Relaxed structures from a DFT study of an adlayer of IrCp on Ir(211)

They can include metastable forms and reference structures, such as a clean host or a free molecule. Learned potentials proposed many of the starting structures, and made any amorphous part.

A slab (C30H30Ir78), relaxed in rev-vdW-DF2 with the first 36 atoms held:
138
Lattice="10.5678 0 0 -2.1136 10.3543 0 0 0 27.5" pbc="T T F"
Ir 9.511 0.863 6
Ir 7.397 2.589 6
Ir 5.284 4.314 6
Ir 3.17 6.04 6
Ir 1.057 7.766 6
Ir -1.057 9.492 6
Ir 3.523 0 6.788
Ir 1.409 1.726 6.788
Ir -0.705 3.451 6.788
Ir 7.75 5.177 6.788
Ir 5.636 6.903 6.788
Ir 3.523 8.629 6.788
Ir 5.988 0.863 7.575
Ir 3.875 2.589 7.575
Ir 1.761 4.314 7.575
Ir -0.352 6.04 7.575
Ir 8.102 7.766 7.575
Ir 5.988 9.492 7.575
Ir 0 0 8.363
Ir 8.454 1.726 8.363
Ir 6.341 3.451 8.363
Ir 4.227 5.177 8.363
Ir 2.114 6.903 8.363
Ir 0 8.629 8.363
Ir 2.466 0.863 9.151
Ir 0.352 2.589 9.151
Ir 8.806 4.314 9.151
Ir 6.693 6.04 9.151
Ir 4.579 7.766 9.151
Ir 2.466 9.492 9.151
Ir 7.045 0 9.938
Ir 4.932 1.726 9.938
Ir 2.818 3.451 9.938
Ir 0.705 5.177 9.938
Ir -1.409 6.903 9.938
Ir 7.045 8.629 9.938
Ir 9.497 0.851 10.704
Ir 7.391 2.579 10.705
Ir 5.27 4.303 10.704
Ir 3.164 6.031 10.705
Ir 1.043 7.754 10.704
Ir -1.063 9.482 10.705
Ir 1.399 1.706 11.496
Ir 9.848 3.428 11.492
Ir 7.74 5.158 11.496
Ir 5.621 6.879 11.492
Ir 3.513 8.609 11.496
Ir 1.394 10.331 11.492
Ir 5.986 0.868 12.264
Ir 3.871 2.576 12.28
Ir 1.759 4.32 12.264
Ir -0.356 6.028 12.28
Ir 8.1 7.771 12.264
Ir 5.985 9.479 12.28
Ir -0.008 0.033 13.1
Ir 8.472 1.712 13.09
Ir 6.333 3.485 13.1
Ir 4.244 5.164 13.09
Ir 2.106 6.936 13.1
Ir 0.017 8.615 13.09
Ir 2.452 0.884 13.82
Ir 0.351 2.608 13.836
Ir 8.793 4.335 13.82
Ir 6.691 6.059 13.837
Ir 4.565 7.787 13.82
Ir 2.464 9.511 13.837
Ir 4.949 1.762 14.602
Ir 2.802 3.433 14.626
Ir 0.722 5.213 14.603
Ir 9.143 6.884 14.627
Ir 7.062 8.664 14.603
Ir 4.915 10.336 14.626
Ir 7.324 2.446 15.335
Ir 3.095 5.898 15.336
Ir -1.131 9.348 15.337
C -0.199 2.454 15.812
C 6.139 5.907 15.812
C 1.912 9.358 15.812
H 0.802 2.966 16.185
C 9.2 3.291 16.197
H 7.141 6.418 16.184
C 4.972 6.745 16.197
H 2.915 9.873 16.184
C 0.744 10.193 16.198
H 2.968 0.918 16.322
H 9.312 4.37 16.321
H 5.084 7.824 16.32
H 0.451 0.486 16.649
C 10.24 1.242 16.579
H 6.785 3.936 16.649
C 6.009 4.696 16.581
H 2.566 7.392 16.649
C 1.787 8.147 16.581
Ir 5.925 0.991 16.943
Ir 1.699 4.444 16.946
Ir 8.039 7.893 16.945
C 8.428 2.525 17.152
C 4.198 5.981 17.153
C -0.027 9.427 17.154
C 9.115 1.258 17.339
C 4.885 4.715 17.342
C 0.662 8.162 17.342
H 8.762 0.47 17.978
H 7.908 3.013 17.977
H 4.532 3.928 17.984
H 3.678 6.47 17.977
H 0.311 7.373 17.982
H -0.548 9.914 17.979
H 3.682 2.222 18.252
H -0.545 5.664 18.262
H 5.796 9.121 18.262
H -0.481 2.974 18.5
H 5.853 6.431 18.5
H 1.628 9.887 18.501
C 4.533 1.627 18.562
C 0.307 5.069 18.568
C 6.647 8.524 18.568
C 4.559 0.211 18.684
C 0.336 3.653 18.685
C 6.672 7.108 18.684
C 5.844 2.1 18.902
C 1.617 5.544 18.912
C 7.959 8.996 18.909
H 6.151 3.14 18.971
H 1.922 6.583 18.985
C 7.982 6.7 19.045
H 8.266 10.035 18.982
C 3.756 10.16 19.048
C 1.646 3.248 19.05
C 6.658 0.971 19.226
H 1.951 2.22 19.223
C 2.432 4.414 19.233
H 8.285 5.671 19.216
C 8.772 7.864 19.227
H 4.06 9.132 19.224
H 7.688 1.009 19.567
H 3.461 4.453 19.578
H -0.766 7.901 19.569

A slab (C30H30Ir78), relaxed in rev-vdW-DF2 with the first 36 atoms held:
138
Lattice="10.5678 0 0 -2.1136 10.3543 0 0 0 27.5" pbc="T T F"
Ir 9.511 0.863 6
Ir 7.397 2.589 6
Ir 5.284 4.314 6
Ir 3.17 6.04 6
Ir 1.057 7.766 6
Ir -1.057 9.492 6
Ir 3.523 0 6.788
Ir 1.409 1.726 6.788
Ir -0.705 3.451 6.788
Ir 7.75 5.177 6.788
Ir 5.636 6.903 6.788
Ir 3.523 8.629 6.788
Ir 5.988 0.863 7.575
Ir 3.875 2.589 7.575
Ir 1.761 4.314 7.575
Ir -0.352 6.04 7.575
Ir 8.102 7.766 7.575
Ir 5.988 9.492 7.575
Ir 0 0 8.363
Ir 8.454 1.726 8.363
Ir 6.341 3.451 8.363
Ir 4.227 5.177 8.363
Ir 2.114 6.903 8.363
Ir 0 8.629 8.363
Ir 2.466 0.863 9.151
Ir 0.352 2.589 9.151
Ir 8.806 4.314 9.151
Ir 6.693 6.04 9.151
Ir 4.579 7.766 9.151
Ir 2.466 9.492 9.151
Ir 7.045 0 9.938
Ir 4.932 1.726 9.938
Ir 2.818 3.451 9.938
Ir 0.705 5.177 9.938
Ir -1.409 6.903 9.938
Ir 7.045 8.629 9.938
Ir 9.497 0.851 10.704
Ir 7.391 2.579 10.705
Ir 5.27 4.302 10.704
Ir 3.163 6.03 10.705
Ir 1.043 7.754 10.704
Ir -1.064 9.482 10.705
Ir 1.399 1.706 11.496
Ir 9.848 3.427 11.492
Ir 7.739 5.157 11.496
Ir 5.621 6.878 11.492
Ir 3.512 8.608 11.496
Ir 1.394 10.33 11.492
Ir 5.986 0.867 12.264
Ir 3.871 2.575 12.281
Ir 1.758 4.319 12.264
Ir -0.356 6.027 12.281
Ir 8.099 7.77 12.264
Ir 5.985 9.478 12.28
Ir 10.56 0.032 13.1
Ir 8.471 1.711 13.09
Ir 6.333 3.483 13.101
Ir 4.244 5.162 13.09
Ir 2.105 6.935 13.101
Ir 0.016 8.614 13.09
Ir 2.451 0.882 13.819
Ir 0.35 2.606 13.838
Ir 8.792 4.334 13.819
Ir 6.69 6.058 13.838
Ir 4.565 7.785 13.819
Ir 2.463 9.509 13.837
Ir 4.948 1.76 14.602
Ir 2.801 3.431 14.627
Ir 0.721 5.212 14.602
Ir 9.141 6.882 14.627
Ir 7.062 8.663 14.602
Ir 4.914 10.334 14.627
Ir 7.322 2.444 15.336
Ir 3.095 5.895 15.336
Ir -1.133 9.347 15.336
C -0.204 2.453 15.81
C 6.137 5.904 15.811
C 1.91 9.356 15.811
H 0.801 2.969 16.182
C 9.197 3.29 16.197
H 7.143 6.419 16.182
C 4.971 6.741 16.196
H 2.914 9.87 16.183
C 0.743 10.192 16.197
H 2.968 0.917 16.32
H 9.309 4.369 16.32
H 5.082 7.821 16.319
H 0.448 0.486 16.649
C 10.238 1.243 16.58
H 6.788 3.936 16.648
C 6.011 4.694 16.58
H 2.56 7.387 16.648
C 1.783 8.145 16.58
Ir 5.926 0.985 16.944
Ir 1.699 4.435 16.943
Ir 8.039 7.887 16.944
C 8.425 2.525 17.154
C 4.198 5.978 17.153
C -0.029 9.428 17.154
C 9.114 1.259 17.342
C 4.886 4.711 17.342
C 0.658 8.162 17.341
H 8.762 0.472 17.984
H 7.905 3.013 17.978
H 4.535 3.924 17.984
H 3.678 6.466 17.977
H 0.307 7.374 17.983
H -0.55 9.916 17.978
H 3.682 2.211 18.254
H -0.545 5.661 18.254
H 5.796 9.114 18.256
H -0.481 2.971 18.498
H 5.858 6.424 18.498
H 1.631 9.875 18.498
C 4.534 1.616 18.564
C 0.306 5.067 18.564
C 6.647 8.519 18.565
C 4.562 0.2 18.682
C 0.335 3.651 18.683
C 6.675 7.103 18.683
C 5.843 2.09 18.907
C 1.616 5.542 18.907
C 7.957 8.993 18.908
H 6.148 3.13 18.979
C 1.645 3.246 19.049
H 1.921 6.582 18.977
C 7.985 6.698 19.049
H 8.262 10.033 18.979
C 3.758 10.149 19.049
C 6.658 0.961 19.23
H 1.95 2.219 19.225
C 2.432 4.413 19.229
H 8.29 5.67 19.224
C 8.772 7.864 19.23
H 4.062 9.121 19.224
H 7.687 1 19.574
H 3.46 4.453 19.573
H -0.767 7.904 19.574
